Relaxed structures from a DFT study of these cases:
- a 2-atom Rh cluster on bare wurtzite ZnO(10-10)
- a single Rh adatom on bare wurtzite ZnO(10-10)
- a 3-atom Rh cluster on bare wurtzite ZnO(10-10)
- a 4-atom Rh cluster on bare wurtzite ZnO(10-10)
- a 5-atom Rh cluster on bare wurtzite ZnO(10-10)
- a 6-atom Rh cluster on bare wurtzite ZnO(10-10)

They can include metastable forms and reference structures, such as a clean host or a free molecule. Learned potentials proposed many of the starting structures, and made any amorphous part.

A slab (O64Rh6Zn64, net moment 5.8 μB), relaxed in rev-vdW-DF2 with the first 64 atoms held:
134
Lattice="12.9027 0 0 0 10.3924 0 0 0 27.8" pbc="T T F"
O 1.607 1.972 2
O 4.833 1.972 2
O 8.059 1.972 2
O 11.284 1.972 2
O 1.607 7.168 2
O 4.833 7.168 2
O 8.059 7.168 2
O 11.284 7.168 2
Zn 1.607 0.163 2.344
Zn 4.833 0.163 2.344
Zn 8.059 0.163 2.344
Zn 11.284 0.163 2.344
Zn 1.607 5.359 2.344
Zn 4.833 5.359 2.344
Zn 8.059 5.359 2.344
Zn 11.284 5.359 2.344
Zn 3.22 2.578 2.815
Zn 6.446 2.578 2.815
Zn 9.671 2.578 2.815
Zn 12.897 2.578 2.815
Zn 3.22 7.774 2.815
Zn 6.446 7.774 2.815
Zn 9.671 7.774 2.815
Zn 12.897 7.774 2.815
O 3.22 4.541 2.964
O 6.446 4.541 2.964
O 9.671 4.541 2.964
O 12.897 4.541 2.964
O 3.22 9.737 2.964
O 6.446 9.737 2.964
O 9.671 9.737 2.964
O 12.897 9.737 2.964
O 3.22 1.941 4.765
O 6.446 1.941 4.765
O 9.671 1.941 4.765
O 12.897 1.941 4.765
O 3.22 7.137 4.765
O 6.446 7.137 4.765
O 9.671 7.137 4.765
O 12.897 7.137 4.765
Zn 3.22 5.179 4.878
Zn 6.446 5.179 4.878
Zn 9.671 5.179 4.878
Zn 12.897 5.179 4.878
Zn 3.22 10.376 4.878
Zn 6.446 10.376 4.878
Zn 9.671 10.376 4.878
Zn 12.897 10.376 4.878
Zn 1.607 2.556 5.675
Zn 4.833 2.556 5.675
Zn 8.059 2.556 5.675
Zn 11.284 2.556 5.675
Zn 1.607 7.752 5.675
Zn 4.833 7.752 5.675
Zn 8.059 7.752 5.675
Zn 11.284 7.752 5.675
O 1.607 4.53 5.758
O 4.833 4.53 5.758
O 8.059 4.53 5.758
O 11.284 4.53 5.758
O 1.607 9.726 5.758
O 4.833 9.726 5.758
O 8.059 9.726 5.758
O 11.284 9.726 5.758
O 1.609 1.944 7.597
O 4.83 1.928 7.6
O 8.062 1.928 7.6
O 11.282 1.944 7.597
O 1.624 7.122 7.554
O 4.838 7.123 7.585
O 8.053 7.123 7.585
O 11.267 7.122 7.554
Zn 1.606 5.143 7.659
Zn 4.832 5.138 7.673
Zn 8.059 5.138 7.673
Zn 11.285 5.143 7.659
Zn 4.838 10.329 7.679
Zn 8.054 10.329 7.679
Zn 1.623 10.355 7.656
Zn 11.268 10.355 7.656
Zn 12.897 7.841 8.377
Zn 3.222 2.542 8.535
Zn 9.67 2.543 8.536
Zn 12.897 2.512 8.541
Zn 6.446 2.565 8.518
Zn 6.446 7.735 8.532
Zn 3.219 7.78 8.486
Zn 9.672 7.779 8.487
O 3.205 4.52 8.644
O 9.687 4.52 8.645
O 12.897 4.49 8.625
O 6.446 9.716 8.645
O 12.897 9.807 8.642
O 6.446 4.54 8.652
O 3.208 9.756 8.662
O 9.684 9.756 8.663
O 12.897 7.143 10.186
O 3.253 7.127 10.376
O 9.638 7.127 10.377
O 3.175 1.927 10.502
O 6.446 1.911 10.456
O 9.717 1.927 10.502
O 12.897 1.945 10.535
Zn 12.897 5.212 10.47
O 6.446 7.117 10.483
Zn 6.446 5.141 10.634
Zn 3.281 5.172 10.555
Zn 9.611 5.172 10.556
Zn 3.19 10.316 10.633
Zn 6.445 10.323 10.612
Zn 9.702 10.315 10.633
Zn 12.897 10.307 10.6
Zn 4.833 2.699 11.145
Zn 8.058 2.698 11.145
Zn 4.823 7.936 11.144
Zn 8.068 7.937 11.144
Zn 1.604 2.763 11.207
Zn 11.287 2.763 11.207
Zn 1.573 7.667 11.211
Zn 11.318 7.666 11.212
O 4.82 4.528 11.498
O 8.071 4.527 11.498
O 1.598 4.642 11.549
O 11.294 4.642 11.549
O 4.818 9.763 11.498
O 8.073 9.764 11.498
O 1.581 9.684 11.56
O 11.311 9.684 11.561
Rh 1.201 6.011 13.186
Rh 11.693 6.011 13.187
Rh 1.189 8.63 13.439
Rh 11.705 8.63 13.44
Rh 1.164 7.137 15.335
Rh 11.727 7.137 15.336
